Relaxed structures from a DFT study of interstitial C at the C core of the basal 30° Shockley partial in SiC (P63mc)

They can include metastable forms and reference structures, such as a clean host or a free molecule. Learned potentials proposed many of the starting structures, and made any amorphous part.

The defect in the dipole's cell (C449Si448, charge -1, net moment 1 μB), relaxed in r2SCAN:
897
Lattice="19.1785 -20.1684 -0.681 18.2296 20.1684 0.7312 0 0 12.3107" pbc="T T T"
Si 20.82 -2.2 0.13
C 10.222 -0.483 0.136
C 15.395 -0.33 0.077
Si 11.862 0.286 0.089
C 17.264 -17.957 0.195
Si 20.828 -17.33 0.201
C 20.9 -5.354 0.24
Si 19.107 -4.729 0.226
C 19.056 -2.834 0.154
C 24.434 -2.801 0.184
Si 15.487 -2.219 0.186
Si 26.209 -2.138 0.196
C 15.549 -15.435 0.287
C 20.882 -15.439 0.253
Si 19.11 -14.808 0.262
C 19.139 -12.912 0.292
C 24.499 -12.922 0.318
Si 15.584 -12.288 0.324
Si 20.924 -12.288 0.293
C 15.593 -10.405 0.323
C 20.932 -10.397 0.303
Si 17.369 -9.772 0.301
Si 22.714 -9.763 0.325
C 17.364 -7.88 0.283
C 22.708 -7.861 0.318
Si 15.583 -7.26 0.295
Si 20.92 -7.244 0.283
C 15.564 -5.376 0.267
Si 13.78 -4.752 0.303
Si 24.475 -4.697 0.278
C 13.74 -2.859 0.265
C 13.805 -12.905 0.363
C 10.258 -10.392 0.425
C 26.288 -10.403 0.387
Si 12.037 -9.773 0.373
C 12.035 -7.893 0.352
Si 10.255 -7.277 0.412
Si 26.286 -7.213 0.393
C 10.255 -5.407 0.418
C 26.282 -5.3 0.359
Si 10.248 -2.324 0.388
Si 28.071 -9.77 0.453
C 28.067 -7.856 0.478
Si 8.482 -4.771 0.492
Si 29.895 -4.7 0.544
C 31.673 -5.351 0.598
C 8.489 -2.899 0.553
C 29.939 -2.802 0.604
Si 5.01 -2.216 0.646
C 3.221 -2.841 0.669
Si 31.752 -2.192 0.691
Si 8.6 0.267 0.722
C 5.046 -0.32 0.774
C 31.877 -0.298 0.838
Si 3.309 0.314 0.79
Si 35.416 0.321 0.841
Si 30.141 0.343 0.911
C 3.414 2.208 0.881
C 8.825 2.136 1.016
C 30.2 2.241 1.026
Si 7.034 2.799 0.95
Si 33.736 2.845 0.963
C 7.082 4.695 1.005
Si 5.297 5.343 0.97
Si 7.111 7.859 1.044
Si 28.479 2.971 1.142
Si 10.697 5.293 1.127
Si 32.016 5.374 1.07
C 10.69 7.211 1.127
C 28.49 4.826 1.162
Si 26.71 5.421 1.24
C 26.709 7.297 1.231
Si 12.473 7.852 1.208
Si 28.488 7.905 1.171
C 12.465 9.754 1.217
Si 24.928 10.403 1.226
C 24.93 12.282 1.22
Si 12.473 12.922 1.249
C 25 2.252 1.314
C 12.5 4.687 1.26
C 23.184 4.753 1.321
Si 16.079 5.35 1.326
Si 21.406 5.374 1.341
C 16.055 7.247 1.284
C 21.386 7.265 1.308
Si 17.83 7.877 1.304
Si 23.155 7.899 1.283
C 17.819 9.766 1.292
C 23.151 9.777 1.265
Si 14.249 10.39 1.262
Si 19.598 10.401 1.292
C 14.253 12.291 1.283
C 19.604 12.293 1.3
Si 17.829 12.916 1.309
Si 23.162 12.916 1.267
C 17.852 14.805 1.341
C 23.177 14.797 1.298
Si 16.081 15.438 1.34
Si 21.415 15.436 1.338
Si 25.075 0.352 1.436
C 14.346 2.189 1.42
C 19.711 2.216 1.425
Si 12.524 2.787 1.352
Si 17.921 2.836 1.424
Si 23.226 2.865 1.37
C 17.869 4.727 1.357
C 16.129 17.334 1.402
Si 17.92 17.964 1.42
C 23.346 -0.298 1.524
Si 19.81 0.32 1.53
C 17.994 19.86 1.501
C 18.064 -0.322 1.568
Si 14.467 0.293 1.602
C 19.923 -17.958 1.726
Si 18.162 -17.328 1.743
C 16.399 -2.847 1.724
C 21.734 -2.823 1.692
Si 18.152 -2.211 1.68
Si 23.503 -2.182 1.687
C 12.701 -0.353 1.702
C 18.211 -15.439 1.796
Si 16.444 -14.805 1.825
Si 21.788 -14.813 1.802
C 21.816 -12.914 1.831
Si 18.251 -12.29 1.835
C 18.26 -10.402 1.839
Si 20.039 -9.768 1.839
C 14.699 -7.885 1.844
C 20.033 -7.872 1.824
Si 18.249 -7.253 1.815
C 18.229 -5.366 1.777
C 23.584 -5.335 1.819
Si 16.443 -4.74 1.787
Si 21.784 -4.719 1.773
C 27.207 -2.722 1.816
Si 12.832 -2.241 1.806
C 16.47 -12.913 1.855
Si 12.924 -12.275 1.913
Si 23.605 -12.293 1.854
C 12.929 -10.4 1.904
C 23.61 -10.395 1.871
Si 14.704 -9.773 1.865
Si 25.394 -9.761 1.916
C 25.389 -7.849 1.921
Si 12.917 -7.269 1.879
Si 23.599 -7.231 1.861
C 12.904 -5.39 1.862
Si 27.192 -4.656 1.904
Si 9.365 -9.772 1.971
C 9.364 -7.899 1.957
Si 7.591 -7.272 2.018
Si 28.966 -7.225 2.035
C 7.598 -5.399 2.042
Si 11.124 -4.769 1.95
C 11.089 -2.876 1.978
C 28.976 -5.319 2.052
Si 5.839 -4.745 2.105
Si 7.654 -2.254 2.128
Si 29.051 -2.16 2.145
Si 32.581 -4.723 2.161
C 5.868 -2.854 2.171
C 32.63 -2.826 2.229
Si 2.347 -2.207 2.219
Si 34.429 -2.201 2.268
C 7.755 -0.359 2.268
C 2.404 -0.312 2.306
Si 0.657 0.319 2.323
Si 5.988 0.291 2.31
Si 27.635 0.55 2.347
C 34.515 -0.306 2.368
Si 32.759 0.329 2.404
Si 4.333 2.824 2.439
C 29.273 -0.294 2.455
C 6.108 2.183 2.459
C 32.842 2.219 2.497
C 4.387 4.718 2.494
Si 9.773 2.729 2.631
Si 31.09 2.861 2.567
C 9.79 4.649 2.634
C 31.123 4.749 2.614
Si 7.998 5.31 2.567
C 8.007 7.223 2.59
C 27.62 2.368 2.705
Si 29.369 5.418 2.694
C 29.377 7.294 2.702
Si 9.793 7.847 2.656
C 9.788 9.755 2.682
Si 11.57 10.392 2.747
Si 25.852 2.918 2.824
C 25.828 4.79 2.797
Si 13.397 5.329 2.8
Si 24.055 5.398 2.843
C 13.377 7.232 2.762
C 18.723 7.256 2.849
C 24.044 7.282 2.82
Si 15.156 7.866 2.811
Si 20.495 7.886 2.845
Si 25.818 7.905 2.776
C 15.145 9.76 2.807
C 20.487 9.771 2.829
C 25.816 9.777 2.757
Si 16.927 10.395 2.829
Si 22.264 10.406 2.808
C 11.57 12.3 2.773
C 16.932 12.292 2.843
C 22.269 12.293 2.809
Si 15.153 12.915 2.831
Si 20.497 12.918 2.839
C 11.605 2.134 2.892
C 22.361 2.23 2.928
Si 15.243 2.823 2.946
Si 20.581 2.848 2.949
C 15.195 4.715 2.866
C 20.53 4.737 2.891
Si 18.748 5.362 2.888
C 15.177 14.807 2.863
C 20.517 14.803 2.87
Si 18.75 15.437 2.889
C 18.792 17.33 2.948
C 26.056 -0.248 2.99
Si 22.45 0.335 3.043
C 17.045 2.206 2.972
C 15.423 -0.336 3.128
C 20.706 -0.312 3.088
Si 17.161 0.31 3.085
C 19.057 -2.835 3.233
Si 20.819 -2.2 3.209
C 17.264 -17.956 3.272
Si 20.829 -17.332 3.277
C 20.883 -15.441 3.331
Si 19.11 -14.809 3.34
C 15.57 -5.38 3.342
C 20.9 -5.355 3.319
Si 19.108 -4.73 3.304
C 13.757 -2.873 3.327
C 24.45 -2.788 3.26
Si 15.5 -2.225 3.253
Si 26.237 -2.118 3.28
Si 11.795 0.246 3.284
C 15.55 -15.435 3.364
C 13.806 -12.905 3.441
C 19.139 -12.913 3.37
C 24.498 -12.923 3.395
Si 15.584 -12.289 3.401
Si 20.924 -12.29 3.371
C 15.594 -10.406 3.398
C 20.932 -10.398 3.381
Si 12.037 -9.776 3.449
Si 17.37 -9.773 3.379
Si 22.714 -9.764 3.403
C 12.035 -7.898 3.43
C 17.366 -7.881 3.359
C 22.707 -7.863 3.396
Si 15.585 -7.263 3.373
Si 20.92 -7.245 3.361
C 26.284 -5.3 3.435
Si 13.788 -4.762 3.379
Si 24.481 -4.691 3.355
C 10.257 -10.392 3.502
C 26.288 -10.404 3.465
Si 28.071 -9.77 3.53
Si 10.252 -7.292 3.484
Si 26.286 -7.213 3.47
C 10.248 -5.429 3.492
C 28.068 -7.856 3.555
Si 8.478 -4.791 3.582
Si 29.894 -4.701 3.627
C 8.474 -2.919 3.649
Si 10.235 -2.329 3.597
C 31.672 -5.351 3.676
C 3.213 -2.844 3.743
C 29.935 -2.804 3.694
Si 4.993 -2.22 3.727
Si 31.747 -2.188 3.776
C 5.056 -0.325 3.819
Si 3.312 0.312 3.85
C 31.857 -0.294 3.935
Si 8.58 0.257 3.875
Si 35.416 0.321 3.919
Si 30.101 0.351 4.006
C 3.417 2.204 3.958
Si 7.03 2.8 4.035
Si 33.736 2.846 4.04
Si 5.297 5.342 4.049
C 8.808 2.138 4.101
C 30.203 2.239 4.11
C 7.079 4.696 4.083
Si 32.017 5.374 4.147
Si 7.111 7.858 4.123
C 10.216 -0.513 4.156
Si 28.474 2.928 4.229
C 28.485 4.802 4.244
Si 10.7 5.295 4.202
C 10.692 7.212 4.204
Si 28.487 7.906 4.249
C 12.506 4.689 4.329
Si 26.712 5.415 4.318
C 26.709 7.293 4.308
Si 12.474 7.853 4.284
C 12.465 9.754 4.294
C 23.15 9.777 4.342
Si 14.25 10.39 4.34
Si 24.928 10.401 4.303
C 24.929 12.281 4.296
Si 12.473 12.922 4.327
Si 23.16 12.912 4.344
C 25 2.261 4.389
Si 12.539 2.792 4.42
Si 23.226 2.866 4.445
C 17.869 4.726 4.434
C 23.183 4.754 4.398
Si 16.08 5.349 4.403
Si 21.406 5.374 4.418
C 16.055 7.247 4.361
C 21.385 7.265 4.386
Si 17.83 7.877 4.381
Si 23.155 7.898 4.36
C 17.819 9.766 4.37
Si 19.598 10.4 4.37
C 14.253 12.291 4.361
C 19.604 12.293 4.377
Si 17.829 12.916 4.387
C 17.852 14.805 4.419
C 23.173 14.793 4.374
Si 16.081 15.438 4.418
Si 21.41 15.433 4.414
Si 25.115 0.369 4.497
C 14.364 2.19 4.489
C 19.712 2.216 4.503
Si 17.922 2.836 4.501
C 16.129 17.333 4.479
Si 17.919 17.964 4.497
C 18.06 -0.321 4.647
C 23.366 -0.289 4.585
Si 19.808 0.32 4.61
C 17.991 19.859 4.58
C 12.854 -0.373 4.732
Si 14.545 0.293 4.651
C 19.925 -17.959 4.803
Si 18.162 -17.329 4.82
Si 21.786 -4.717 4.85
C 16.398 -2.847 4.802
C 21.738 -2.82 4.767
Si 18.152 -2.21 4.758
Si 23.508 -2.174 4.76
C 18.212 -15.439 4.874
Si 16.444 -14.806 4.903
Si 21.788 -14.812 4.88
C 16.469 -12.913 4.932
C 21.816 -12.914 4.909
Si 18.251 -12.29 4.913
Si 23.606 -12.295 4.933
C 18.26 -10.403 4.917
C 23.61 -10.397 4.949
Si 14.708 -9.779 4.943
Si 20.039 -9.769 4.917
C 14.709 -7.897 4.921
C 20.032 -7.873 4.902
Si 18.249 -7.254 4.892
Si 23.599 -7.231 4.938
C 12.932 -5.425 4.938
C 18.229 -5.366 4.855
C 23.585 -5.335 4.893
Si 16.443 -4.74 4.865
C 27.198 -2.732 4.897
Si 12.879 -2.27 4.872
Si 12.924 -12.275 4.99
C 12.93 -10.4 4.982
Si 25.395 -9.762 4.994
C 9.363 -7.901 5.036
C 25.39 -7.848 4.999
Si 12.931 -7.289 4.957
Si 11.155 -4.844 5.014
Si 27.189 -4.659 4.982
C 11.173 -3.016 5.016
Si 9.365 -9.775 5.051
Si 7.589 -7.278 5.098
Si 28.966 -7.227 5.113
C 7.589 -5.408 5.123
C 28.974 -5.323 5.131
Si 5.829 -4.755 5.184
Si 32.583 -4.724 5.238
C 5.84 -2.869 5.248
Si 7.604 -2.254 5.205
Si 29.022 -2.149 5.224
C 32.635 -2.829 5.305
Si 2.346 -2.208 5.298
Si 34.432 -2.202 5.345
C 7.609 -0.361 5.327
C 2.416 -0.313 5.378
C 34.522 -0.307 5.444
Si 0.662 0.318 5.399
Si 5.92 0.298 5.388
C 29.161 -0.263 5.516
Si 32.771 0.33 5.473
C 6.096 2.186 5.537
Si 4.329 2.829 5.519
C 32.845 2.22 5.575
Si 31.094 2.863 5.641
C 4.385 4.72 5.572
Si 8.004 5.305 5.644
Si 9.8 2.73 5.698
C 9.798 4.649 5.709
C 31.125 4.75 5.691
C 8.009 7.22 5.667
Si 9.794 7.846 5.734
C 27.591 2.372 5.778
Si 29.371 5.421 5.763
C 13.377 7.233 5.838
C 29.377 7.295 5.776
C 9.788 9.755 5.759
C 25.816 9.775 5.834
Si 11.57 10.391 5.824
C 10.251 -0.525 5.922
Si 25.838 2.929 5.899
C 15.195 4.715 5.944
C 25.822 4.797 5.876
Si 13.398 5.33 5.876
Si 24.051 5.401 5.921
C 18.723 7.256 5.927
C 24.042 7.283 5.897
Si 15.156 7.866 5.888
Si 20.495 7.885 5.923
Si 25.818 7.904 5.852
C 15.145 9.76 5.885
C 20.487 9.771 5.907
Si 16.927 10.395 5.907
Si 22.264 10.404 5.886
C 11.57 12.3 5.851
C 16.933 12.291 5.921
C 22.268 12.291 5.887
Si 15.154 12.915 5.909
Si 20.497 12.917 5.917
C 15.179 14.806 5.941
C 20.516 14.802 5.949
C 25.949 -0.285 6.046
C 11.646 2.154 5.952
C 22.364 2.23 6.006
Si 15.246 2.824 6.022
Si 20.582 2.847 6.027
C 20.531 4.736 5.969
Si 18.748 5.361 5.965
Si 18.749 15.437 5.967
C 18.791 17.331 6.026
Si 22.461 0.335 6.113
Si 27.59 0.554 6.142
C 17.047 2.207 6.05
C 15.427 -0.333 6.219
C 20.713 -0.311 6.164
Si 11.885 0.259 6.184
Si 17.164 0.31 6.173
C 19.058 -2.834 6.31
C 24.434 -2.801 6.339
Si 15.503 -2.223 6.336
Si 20.821 -2.199 6.286
C 17.264 -17.957 6.35
Si 20.83 -17.332 6.356
C 15.549 -15.435 6.442
C 20.883 -15.441 6.409
Si 19.111 -14.809 6.418
C 19.14 -12.913 6.447
Si 20.925 -12.29 6.449
C 17.366 -7.882 6.438
Si 20.92 -7.245 6.439
C 15.571 -5.38 6.421
C 20.901 -5.354 6.396
Si 19.108 -4.729 6.382
Si 24.475 -4.697 6.433
C 13.762 -2.871 6.415
Si 26.209 -2.138 6.352
C 13.805 -12.906 6.519
C 24.502 -12.928 6.473
Si 15.584 -12.289 6.48
C 15.594 -10.407 6.479
C 20.933 -10.398 6.459
C 26.289 -10.405 6.542
Si 12.038 -9.777 6.529
Si 17.37 -9.773 6.457
Si 22.715 -9.764 6.481
C 12.036 -7.899 6.508
C 22.708 -7.862 6.473
Si 15.586 -7.263 6.451
Si 26.286 -7.213 6.549
C 26.282 -5.3 6.514
Si 13.789 -4.761 6.459
Si 10.264 -2.338 6.5
C 10.258 -10.395 6.581
Si 28.072 -9.77 6.608
C 28.067 -7.857 6.634
Si 10.252 -7.293 6.567
C 10.25 -5.432 6.566
Si 8.482 -4.789 6.65
Si 29.895 -4.7 6.7
C 8.488 -2.912 6.689
C 31.673 -5.351 6.753
C 3.209 -2.846 6.823
C 29.939 -2.802 6.76
Si 4.988 -2.222 6.81
Si 31.752 -2.192 6.847
Si 8.662 0.229 6.787
C 5.043 -0.328 6.909
Si 3.307 0.312 6.937
C 31.877 -0.298 6.994
Si 35.415 0.321 6.997
C 3.416 2.204 7.037
Si 30.141 0.343 7.066
Si 7.051 2.778 7.107
Si 33.736 2.845 7.118
Si 5.304 5.334 7.126
C 8.851 2.104 7.16
C 30.2 2.241 7.181
C 7.091 4.681 7.159
Si 32.016 5.374 7.225
Si 7.113 7.856 7.2
Si 28.479 2.971 7.297
C 28.49 4.826 7.318
Si 10.701 5.293 7.282
C 10.692 7.211 7.282
Si 28.488 7.904 7.327
C 12.507 4.695 7.407
Si 26.71 5.42 7.395
C 16.054 7.247 7.439
C 26.708 7.296 7.386
Si 12.474 7.852 7.362
Si 23.154 7.897 7.439
C 12.466 9.754 7.372
C 17.819 9.766 7.448
C 23.149 9.775 7.42
Si 14.25 10.39 7.418
Si 19.598 10.4 7.448
Si 24.927 10.398 7.381
C 14.254 12.291 7.438
C 24.927 12.275 7.375
Si 12.473 12.922 7.405
Si 23.159 12.909 7.424
C 25 2.252 7.47
Si 12.545 2.801 7.495
Si 23.225 2.865 7.526
C 17.869 4.727 7.512
C 23.183 4.753 7.476
Si 16.079 5.35 7.481
Si 21.405 5.373 7.497
C 21.385 7.264 7.464
Si 17.829 7.877 7.459
C 19.604 12.293 7.456
Si 17.829 12.916 7.465
C 17.852 14.805 7.497
C 23.171 14.789 7.455
Si 16.081 15.438 7.496
Si 21.409 15.431 7.494
Si 25.075 0.352 7.592
C 14.361 2.193 7.566
C 19.711 2.216 7.581
Si 17.922 2.836 7.579
C 16.129 17.333 7.558
Si 17.92 17.964 7.577
C 18.064 -0.321 7.727
C 23.346 -0.298 7.681
Si 14.494 0.296 7.721
Si 19.81 0.32 7.688
C 17.993 19.859 7.657
C 21.733 -2.823 7.848
Si 18.153 -2.21 7.837
Si 23.503 -2.182 7.843
C 12.747 -0.353 7.78
C 19.924 -17.959 7.88
Si 18.162 -17.329 7.898
C 18.23 -5.365 7.933
Si 16.444 -4.739 7.943
Si 21.784 -4.718 7.929
C 16.4 -2.846 7.882
Si 12.835 -2.247 7.941
C 18.212 -15.439 7.951
Si 16.444 -14.806 7.98
Si 21.791 -14.815 7.957
C 16.47 -12.914 8.01
C 21.818 -12.915 7.986
Si 18.251 -12.29 7.991
Si 23.607 -12.296 8.009
C 18.26 -10.402 7.995
C 23.61 -10.397 8.026
Si 14.705 -9.774 8.021
Si 20.039 -9.768 7.994
C 14.701 -7.888 7.999
C 20.033 -7.872 7.979
Si 12.92 -7.273 8.034
Si 18.249 -7.253 7.97
Si 23.599 -7.231 8.017
C 12.911 -5.398 8.014
C 23.584 -5.335 7.974
C 27.207 -2.722 7.971
Si 12.924 -12.276 8.068
C 12.929 -10.401 8.06
Si 9.365 -9.775 8.129
Si 25.395 -9.762 8.071
C 9.363 -7.902 8.115
C 25.389 -7.849 8.077
Si 11.131 -4.776 8.078
Si 27.192 -4.656 8.059
C 11.104 -2.9 8.066
Si 7.589 -7.279 8.173
Si 28.966 -7.225 8.19
C 7.593 -5.413 8.192
C 28.976 -5.319 8.207
Si 5.837 -4.751 8.26
Si 32.581 -4.723 8.317
C 5.859 -2.862 8.318
Si 7.645 -2.265 8.264
Si 29.051 -2.16 8.3
C 32.63 -2.826 8.385
Si 2.348 -2.208 8.379
Si 34.43 -2.202 8.425
C 7.739 -0.376 8.355
Si 5.986 0.283 8.442
C 2.408 -0.313 8.458
C 34.515 -0.307 8.524
Si 0.66 0.318 8.478
Si 27.635 0.55 8.503
C 29.273 -0.294 8.611
Si 32.759 0.329 8.56
C 6.116 2.174 8.611
Si 4.34 2.82 8.594
C 4.391 4.714 8.649
C 32.842 2.219 8.653
Si 31.09 2.861 8.722
Si 8.006 5.301 8.721
C 8.009 7.218 8.744
Si 9.801 2.708 8.78
C 9.798 4.639 8.786
C 31.123 4.749 8.77
Si 29.369 5.418 8.849
Si 9.794 7.846 8.812
C 9.788 9.754 8.837
C 27.62 2.368 8.86
C 13.377 7.234 8.917
C 29.376 7.294 8.858
Si 25.818 7.904 8.931
C 25.816 9.776 8.913
Si 11.57 10.391 8.902
C 11.57 12.3 8.929
C 11.654 2.172 9.031
Si 25.852 2.918 8.98
C 15.194 4.715 9.022
C 20.529 4.736 9.048
C 25.828 4.79 8.953
Si 13.397 5.332 8.955
Si 18.747 5.361 9.044
Si 24.055 5.397 8.999
C 18.722 7.256 9.005
C 24.043 7.281 8.975
Si 15.156 7.866 8.966
Si 20.495 7.886 9.001
C 15.145 9.76 8.963
C 20.487 9.771 8.985
Si 16.927 10.395 8.985
Si 22.264 10.405 8.965
C 16.932 12.292 8.999
C 22.269 12.292 8.967
Si 15.154 12.915 8.987
Si 20.497 12.917 8.996
C 15.178 14.807 9.019
C 20.517 14.802 9.029
Si 18.75 15.437 9.046
C 26.056 -0.248 9.145
C 17.044 2.207 9.128
C 22.359 2.23 9.084
Si 15.244 2.823 9.101
Si 20.579 2.848 9.106
C 18.792 17.33 9.106
C 20.704 -0.312 9.246
Si 17.15 0.31 9.244
Si 22.448 0.335 9.2
C 15.403 -0.331 9.285
Si 11.894 0.294 9.311
C 17.265 -17.957 9.427
Si 20.831 -17.332 9.432
C 19.054 -2.834 9.391
C 24.45 -2.788 9.416
Si 15.491 -2.221 9.407
Si 20.817 -2.2 9.366
Si 26.237 -2.118 9.435
C 15.55 -15.435 9.519
C 20.883 -15.44 9.486
Si 19.111 -14.809 9.495
C 19.139 -12.913 9.525
Si 20.924 -12.289 9.526
C 20.932 -10.398 9.536
Si 17.369 -9.772 9.534
C 17.365 -7.88 9.514
Si 15.584 -7.261 9.528
Si 20.919 -7.245 9.517
C 15.567 -5.376 9.497
C 20.899 -5.354 9.475
Si 13.783 -4.756 9.533
Si 19.106 -4.729 9.461
Si 24.481 -4.691 9.51
C 13.746 -2.863 9.479
C 13.806 -12.905 9.596
C 24.5 -12.925 9.551
Si 15.585 -12.289 9.556
C 15.594 -10.406 9.555
C 26.289 -10.405 9.619
Si 12.037 -9.774 9.605
Si 22.714 -9.764 9.558
C 12.036 -7.896 9.585
C 22.707 -7.863 9.551
Si 10.255 -7.281 9.638
Si 26.286 -7.213 9.625
C 10.254 -5.415 9.638
C 26.284 -5.3 9.59
C 10.258 -10.391 9.659
Si 28.072 -9.77 9.685
C 28.068 -7.856 9.711
Si 8.476 -4.789 9.725
Si 10.212 -2.314 9.698
C 10.309 -0.479 9.669
C 31.672 -5.351 9.831
Si 29.894 -4.701 9.782
C 8.461 -2.937 9.758
C 29.935 -2.804 9.85
C 3.222 -2.842 9.9
Si 5.012 -2.219 9.893
Si 31.747 -2.188 9.931
C 5.063 -0.321 9.967
Si 8.589 0.238 9.966
Si 3.318 0.312 10.002
C 31.857 -0.294 10.09
Si 35.418 0.321 10.074
C 3.418 2.205 10.111
Si 30.101 0.351 10.161
C 8.832 2.119 10.248
Si 7.042 2.789 10.189
Si 33.737 2.846 10.195
C 7.086 4.688 10.237
Si 5.301 5.338 10.204
C 30.203 2.239 10.265
Si 32.017 5.374 10.302
Si 7.112 7.857 10.277
Si 28.474 2.928 10.384
C 28.485 4.802 10.4
Si 10.7 5.292 10.358
C 10.691 7.211 10.359
Si 12.473 7.851 10.441
Si 28.487 7.907 10.405
C 25 2.261 10.544
C 12.507 4.699 10.489
Si 26.712 5.416 10.473
C 16.053 7.246 10.517
C 21.385 7.265 10.541
C 26.71 7.294 10.464
Si 17.829 7.876 10.537
Si 23.155 7.898 10.516
C 12.465 9.753 10.45
C 17.819 9.766 10.526
C 23.151 9.777 10.498
Si 14.249 10.389 10.495
Si 19.598 10.4 10.526
Si 24.928 10.402 10.459
C 14.253 12.291 10.516
C 19.604 12.293 10.534
C 24.93 12.281 10.454
Si 12.473 12.922 10.482
Si 17.829 12.916 10.543
Si 23.162 12.915 10.502
C 23.177 14.795 10.533
C 14.363 2.195 10.648
Si 12.545 2.805 10.578
Si 23.226 2.866 10.601
C 17.867 4.726 10.591
C 23.183 4.754 10.553
Si 16.077 5.348 10.56
Si 21.406 5.374 10.574
C 17.852 14.805 10.575
Si 16.082 15.438 10.574
Si 21.415 15.435 10.571
C 16.13 17.333 10.635
C 23.366 -0.289 10.741
Si 25.114 0.369 10.652
C 19.708 2.215 10.66
Si 17.918 2.835 10.658
Si 17.921 17.964 10.654
C 17.995 19.859 10.735
C 18.047 -0.32 10.807
Si 14.511 0.297 10.816
Si 19.8 0.319 10.767
C 21.737 -2.821 10.923
Si 18.144 -2.21 10.915
Si 23.508 -2.175 10.915
C 12.799 -0.348 10.895
C 19.926 -17.959 10.958
Si 18.163 -17.33 10.975
C 18.212 -15.439 11.029
Si 21.785 -14.808 11.035
Si 18.247 -7.252 11.048
C 18.225 -5.364 11.011
C 23.585 -5.335 11.048
Si 16.437 -4.737 11.021
Si 21.786 -4.717 11.005
C 16.386 -2.842 10.96
Si 12.856 -2.249 11.022
C 9.852 -0.832 11.047
Si 16.444 -14.806 11.058
C 16.469 -12.913 11.088
C 21.814 -12.911 11.064
Si 12.924 -12.274 11.145
Si 18.25 -12.289 11.068
Si 23.605 -12.294 11.087
C 12.93 -10.398 11.138
C 18.26 -10.402 11.073
C 23.61 -10.396 11.104
Si 14.707 -9.776 11.098
Si 20.038 -9.768 11.072
Si 25.395 -9.761 11.148
C 14.707 -7.894 11.077
C 20.031 -7.872 11.057
Si 12.93 -7.282 11.111
Si 23.599 -7.231 11.093
C 12.928 -5.418 11.092
Si 27.189 -4.659 11.138
C 27.198 -2.732 11.052
Si 9.367 -9.768 11.206
C 9.367 -7.891 11.192
C 25.39 -7.848 11.154
Si 11.155 -4.815 11.164
C 11.168 -2.982 11.17
Si 7.591 -7.27 11.254
Si 28.966 -7.227 11.268
C 7.597 -5.403 11.276
C 28.974 -5.323 11.286
Si 5.843 -4.732 11.339
Si 7.697 -2.19 11.337
Si 32.583 -4.724 11.393
C 5.881 -2.85 11.405
Si 29.022 -2.149 11.379
C 32.635 -2.829 11.46
Si 2.355 -2.207 11.454
Si 34.432 -2.201 11.501
C 2.424 -0.311 11.535
C 7.58 -0.304 11.513
C 34.522 -0.307 11.599
Si 0.667 0.318 11.555
Si 5.897 0.323 11.551
Si 32.771 0.33 11.628
C 29.161 -0.263 11.672
C 6.085 2.208 11.691
C 32.845 2.22 11.73
Si 4.324 2.839 11.672
C 4.381 4.728 11.727
Si 31.095 2.863 11.796
C 31.125 4.751 11.847
Si 8.002 5.306 11.798
C 8.008 7.221 11.822
C 27.591 2.372 11.933
Si 9.79 2.726 11.855
C 9.795 4.648 11.865
Si 29.371 5.421 11.918
C 29.377 7.296 11.932
Si 9.793 7.846 11.889
C 9.788 9.755 11.915
C 25.822 4.797 12.032
Si 13.394 5.329 12.037
C 13.376 7.232 11.997
Si 15.155 7.866 12.045
Si 25.819 7.906 12.008
C 15.145 9.76 12.04
C 25.818 9.779 11.99
Si 11.57 10.391 11.98
Si 22.264 10.406 12.042
C 11.57 12.3 12.006
C 22.269 12.293 12.044
C 11.638 2.168 12.107
Si 25.838 2.929 12.054
C 15.192 4.714 12.103
C 20.531 4.736 12.124
Si 18.748 5.361 12.121
Si 24.052 5.402 12.076
C 18.723 7.256 12.082
C 24.043 7.285 12.053
Si 20.495 7.886 12.078
C 20.488 9.771 12.063
Si 16.927 10.395 12.062
C 16.932 12.291 12.076
Si 15.154 12.915 12.065
Si 20.498 12.918 12.073
C 15.178 14.806 12.097
C 20.518 14.804 12.105
Si 18.752 15.438 12.123
C 25.949 -0.286 12.201
C 17.04 2.207 12.21
C 22.363 2.23 12.161
Si 15.238 2.822 12.184
Si 20.581 2.847 12.183
C 18.795 17.332 12.183
C 20.712 -0.312 12.317
Si 17.145 0.31 12.334
Si 22.46 0.335 12.267
Si 27.59 0.554 12.297
